Relaxed surfaces of CuTi3S6 (R-3)

Miller indices refer to the conventional cell with roughly a = 5.9 Å, c = 17.7 Å. A slab's termination, or an adsorbate's site, needn't be the most stable one. Unless it was free, the lattice is the bulk crystal's, which may come from another functional.

A (0001) slab (6 Cu, 36 S and 18 Ti atoms), relaxed in r2SCAN:
60
Lattice="5.9111 0 0 0 10.2383 0 0 0 32.2275" pbc="T T F"
Cu 5.903 0.001 7.883
S 2.005 0.011 8.823
S 4.901 1.743 8.817
S 1.975 3.415 8.839
S 4.915 5.13 8.84
S 1.953 6.81 8.838
S 4.919 8.484 8.815
Ti 0.005 3.454 10.21
Ti 2.947 8.488 10.213
Ti 2.949 1.742 10.275
Ti 2.943 5.117 10.266
Ti 0.002 6.792 10.27
Ti 0.014 0 10.448
S 0.991 1.726 11.725
S 3.946 3.414 11.691
S 0.985 5.117 11.707
S 3.939 6.827 11.691
S 0.992 8.511 11.724
S 3.917 10.234 11.701
Cu 5.9 3.423 13.195
Cu 2.966 8.521 13.197
S 4.937 1.708 14.68
S 1.962 3.423 14.681
S 4.92 5.109 14.678
S 1.983 6.825 14.68
S 4.92 8.542 14.679
S 1.966 10.227 14.68
Ti 0 0 16.114
Ti 2.955 1.708 16.06
Ti 2.956 5.119 16.114
Ti 0.001 6.824 16.059
Ti 5.91 3.414 16.169
Ti 2.956 8.53 16.168
S 3.945 0.011 17.547
S 0.991 1.697 17.548
S 3.928 3.413 17.548
S 0.992 5.13 17.549
S 3.949 6.815 17.547
S 0.974 8.53 17.548
Cu 2.945 1.718 19.031
Cu 0.011 6.816 19.032
S 1.995 0.004 20.527
S 4.919 1.727 20.503
S 1.972 3.412 20.536
S 4.926 5.121 20.52
S 1.965 6.824 20.537
S 4.92 8.512 20.503
Ti 5.897 0 21.779
Ti 2.964 1.75 22.015
Ti 5.909 3.447 21.958
Ti 2.969 5.121 21.962
Ti 5.906 6.785 22.017
Ti 2.962 8.497 21.952
S 0.992 1.754 23.413
S 3.958 3.428 23.39
S 0.996 5.108 23.388
S 3.936 6.823 23.388
S 1.01 8.496 23.41
S 3.906 10.228 23.405
Cu 0.008 -0.001 24.344

A (0001) slab (3 Cu, 18 S and 9 Ti atoms), relaxed in r2SCAN with the first 14 atoms held:
30
Lattice="5.9111 0 0 -2.9555 5.1191 0 0 0 30.7401" pbc="T T F"
S 0.99 1.717 11.705
S -1.964 3.403 11.705
S 0.973 5.118 11.705
Cu 0 3.413 13.192
S -0.973 1.707 14.68
S 1.964 3.423 14.68
S -0.99 5.108 14.68
Ti 0 0 16.114
Ti 2.956 1.706 16.059
Ti 0 3.413 16.168
S 3.946 0.011 17.548
S 0.992 1.696 17.548
S 3.929 3.412 17.548
Cu 2.956 1.706 19.035
Cu 0 0 7.861
S 2.014 0.011 8.79
S 4.895 1.739 8.79
S 1.957 3.369 8.79
Ti 0 3.413 10.211
Ti 2.956 1.706 10.261
Ti 0 0 10.41
S 1.974 0.005 20.521
S 4.92 1.707 20.521
S 1.973 3.407 20.521
Ti 0 0 21.942
Ti 0 3.413 21.943
Ti 2.956 1.706 22.023
S 0.97 1.706 23.362
S -1.963 3.426 23.362
S 0.993 5.106 23.362

A (2-1-16) slab (5 Cu, 30 S and 15 Ti atoms), relaxed in r2SCAN:
50
Lattice="8.9846 0 0 -3.889 9.4709 0 0 0 23.6819" pbc="T T F"
S 7.241 2.997 7.36
S 2.991 4.919 7.36
S 5.908 6.122 7.387
S 4.641 9.262 7.364
Ti 6.419 0.797 7.948
S 4.231 1.687 7.853
Ti 5.101 3.875 7.936
Ti 3.736 7.144 7.937
S 1.585 8.095 7.878
Cu 1.264 4.21 8.473
S 1.015 2.209 9.4
S -0.323 5.45 9.406
S -1.669 8.551 9.391
Cu 0.48 9.438 9.6
Ti -2.529 6.34 9.724
Ti 0.06 0.05 9.815
Ti -1.153 3.199 9.81
S 6.795 0.967 10.191
S 5.485 4.066 10.164
S 4.159 7.266 10.169
S 3.548 1.438 11.492
S 2.242 4.617 11.522
S 0.914 7.763 11.505
Ti 1.347 2.376 11.848
Ti 0 5.534 11.841
Cu 4.492 5.534 11.841
Ti -1.347 8.692 11.834
S 0.341 0.159 12.19
S -0.914 3.305 12.176
S -2.242 6.45 12.16
S 6.078 0.63 13.491
S 4.826 3.802 13.513
S 3.5 7.001 13.518
Ti 3.829 1.546 13.867
Ti 1.153 7.869 13.872
Ti 2.529 4.727 13.958
Cu -0.48 1.63 14.082
S 1.669 2.517 14.29
S 0.323 5.618 14.276
S -1.015 8.859 14.282
Cu -1.264 6.858 15.209
Ti 6.454 0.8 15.734
Ti 5.249 3.923 15.745
Ti 3.884 7.193 15.746
S 7.4 2.973 15.804
S 4.754 9.38 15.829
S 4.343 1.806 16.318
S 3.077 4.946 16.295
S 5.994 6.149 16.322
S 1.744 8.07 16.322

A (2-1-13) slab (8 Cu, 48 S and 24 Ti atoms), relaxed in r2SCAN:
80
Lattice="10.2383 0 0 -3.4128 13.095 0 0 0 25.2492" pbc="T T F"
S 6.839 2.918 8.104
S 5.13 9.411 8.08
S 0.042 3.025 8.321
S 3.364 2.968 8.26
S -1.662 9.543 8.276
S 1.65 9.536 8.291
S 1.729 6.319 8.824
S 5.089 6.26 8.833
S 8.532 6.278 8.82
S 0.019 12.865 8.842
Ti 1.671 1.457 8.948
Ti 5.118 1.52 8.94
Ti -0.02 8.002 8.932
Ti 3.413 8.092 8.876
Ti 6.829 8.05 8.879
S 6.802 12.848 8.898
S 3.414 12.883 8.894
Ti 8.581 1.495 8.96
Cu 6.812 4.807 9.274
Cu 1.771 4.155 9.537
Cu -0.01 10.7 9.575
S 3.409 8.314 11.139
S 6.835 8.278 11.134
S 1.708 1.757 11.207
S 5.098 1.784 11.188
S 8.557 1.761 11.202
S -0.008 8.3 11.191
Ti 5.094 6.447 11.268
Ti 3.394 13.019 11.311
Ti -1.659 6.494 11.378
Ti 1.683 6.523 11.375
Ti -3.372 13.053 11.38
Ti -0.024 13.073 11.387
S 0.004 4.8 11.491
S 3.393 4.799 11.488
S -1.701 11.35 11.477
S 1.694 11.358 11.484
S 5.129 11.376 11.512
S 6.836 4.774 11.558
Cu 5.128 9.202 12.56
Cu 6.817 2.559 12.689
S 6.816 0.385 13.737
S 5.108 6.987 13.691
S 0.012 0.402 13.765
S 3.407 0.411 13.772
S -1.686 6.962 13.761
S 1.703 6.961 13.759
Ti 0.023 5.238 13.874
Ti 3.365 5.267 13.871
Ti -1.683 11.783 13.862
Ti 1.666 11.803 13.869
Ti 5.138 11.837 13.938
Ti 6.851 5.313 13.981
S -0.002 10.004 14.043
S 3.388 9.999 14.047
S 8.536 3.447 14.11
S 1.714 3.461 14.059
S 5.11 3.483 14.115
S 6.847 9.977 14.061
Cu 1.717 1.061 15.674
Cu -0.065 7.606 15.712
Cu 5.133 6.954 15.976
Ti 1.726 3.759 16.317
Ti 6.827 10.241 16.309
Ti 0.035 10.304 16.302
Ti 3.364 10.266 16.289
Ti 5.116 3.711 16.37
Ti 8.531 3.669 16.374
S -0.022 5.441 16.425
S 3.412 5.483 16.429
S 6.856 5.501 16.416
S -1.725 11.991 16.407
S 1.73 12.008 16.351
S 5.118 11.973 16.355
S 1.665 8.736 16.929
S 0.056 2.225 16.958
S 3.368 2.218 16.973
S -1.658 8.793 16.989
S 5.105 8.843 17.145
S 6.815 2.349 17.17
